Relaxed structures: GaAs/In0.0625Al0.1875Ga0.75As0.5P0.5 on GaAs(001)

Each layer is strained to the substrate's lattice, and an alloy is one quasirandom cell.

Bulk In0.0625Al0.1875Ga0.75As0.5P0.5, strained in its (001) plane (3 Al, 8 As, 12 Ga, 1 In and 8 P atoms), relaxed in r2SCAN+rVV10:
32
Lattice="7.9917 0 0 0 7.9917 0 0 0 10.9995" pbc="T T T"
Al 3.948 0 0.645
Ga 0.003 4.043 0.727
Ga 3.992 3.998 0.684
In 0.045 7.947 0.691
P 2.012 4.012 2.039
P 5.981 4.012 2.036
P 2.11 7.983 2.12
As 5.883 7.982 2.123
Ga 2.021 2.02 3.37
Ga 5.981 2.071 3.413
Ga 2.062 5.978 3.413
Al 5.932 5.928 3.452
As 0.019 2.014 4.79
As 3.985 2.025 4.82
As 0.015 5.977 4.786
P 3.983 5.966 4.808
Al 3.992 7.937 6.145
Ga 0.057 3.998 6.23
Ga 3.942 4.048 6.187
Ga 0.004 7.988 6.19
P 2.025 4.009 7.565
As 5.968 4.007 7.554
As 2.013 7.977 7.588
As 5.978 7.973 7.586
Ga 2.06 2.063 8.918
Ga 5.926 2.015 8.96
Ga 2.01 5.925 8.964
Ga 5.978 5.967 9.005
P 3.978 2.014 10.335
As 0.01 2.104 10.256
P 0.01 5.884 10.258
P 3.98 5.979 10.335

A superlattice of the two layers (5 Al, 36 As, 41 Ga, 2 In and 12 P atoms), relaxed in r2SCAN:
96
Lattice="7.9917 0 0 0 7.9917 0 0 0 33.4527" pbc="T T T"
Ga 0.014 4.002 0.725
Ga 3.988 4.042 0.741
Ga 0.003 7.99 0.702
Ga 3.998 7.951 0.686
As 1.997 4.004 2.146
As 6 4.005 2.128
As 2.004 7.988 2.111
As 5.992 7.986 2.11
Ga 2.005 1.993 3.531
Ga 5.989 1.997 3.524
Ga 1.996 6.003 3.542
Ga 5.999 5.998 3.538
As 0 1.996 4.933
As 3.999 1.997 4.945
As 0 5.999 4.95
As 3.998 5.998 4.946
Ga 0 3.994 6.349
Ga 0 0.005 6.351
Ga 3.997 0.001 6.358
Ga 3.997 3.997 6.356
As 1.994 0.002 7.762
As 5.998 0.002 7.762
As 1.996 3.995 7.767
As 5.996 3.996 7.767
Ga 1.994 1.995 9.176
Ga 5.997 1.994 9.175
Ga 1.994 5.998 9.175
Ga 5.997 5.999 9.174
As 3.996 1.985 10.577
As 7.99 1.995 10.594
As 3.996 6.007 10.578
As 7.99 5.998 10.594
Ga 3.994 0.001 12.013
Ga 7.991 0 12.016
Ga 3.998 3.994 11.956
Ga 7.986 3.997 12
As 1.998 0 13.433
As 5.991 0.001 13.434
As 2.018 3.994 13.371
As 5.969 3.994 13.388
Ga 2.011 2.029 14.813
Ga 5.973 2.019 14.828
Ga 2.016 5.961 14.809
Ga 5.967 5.972 14.82
As 0.003 2.096 16.191
As 0.001 5.89 16.174
As 3.984 2.004 16.265
As 3.986 5.989 16.267
Al 3.954 0.003 17.677
Ga 0.002 4.002 17.704
Ga 3.992 3.994 17.696
In 0.032 7.979 17.676
P 2.004 4.002 19.033
P 5.988 4.002 19.034
P 2.095 7.985 19.117
As 5.892 7.983 19.139
Ga 2.019 2.017 20.374
Ga 5.98 2.072 20.424
Al 5.941 5.92 20.45
Ga 2.052 5.974 20.404
As 0.019 2.013 21.794
As 3.982 2.022 21.822
As 0.014 5.975 21.787
P 3.982 5.962 21.793
Al 3.992 7.93 23.138
Ga 0.057 3.998 23.228
Ga 3.942 4.049 23.18
Ga 0.003 7.987 23.187
P 2.026 4.011 24.558
As 5.968 4.008 24.551
As 2.014 7.976 24.58
As 5.976 7.971 24.58
Ga 2.06 2.064 25.907
Ga 5.925 2.013 25.954
Ga 2.009 5.926 25.956
Ga 5.978 5.967 26.002
As 0.012 2.103 27.25
P 3.975 2.014 27.324
P 0.012 5.885 27.251
P 3.978 5.979 27.325
Al 3.943 0 28.628
Ga 0.006 4.045 28.719
Ga 3.991 3.999 28.672
In 0.052 7.947 28.686
P 2.017 4.014 30.029
P 5.978 4.016 30.022
P 2.118 7.981 30.116
As 5.878 7.98 30.096
Ga 2.029 2.023 31.359
Ga 5.979 2.065 31.383
Al 5.926 5.937 31.433
Ga 2.077 5.975 31.41
As 0.013 2.011 32.755
As 3.996 2.031 32.804
As 0.01 5.985 32.751
P 3.996 5.966 32.813
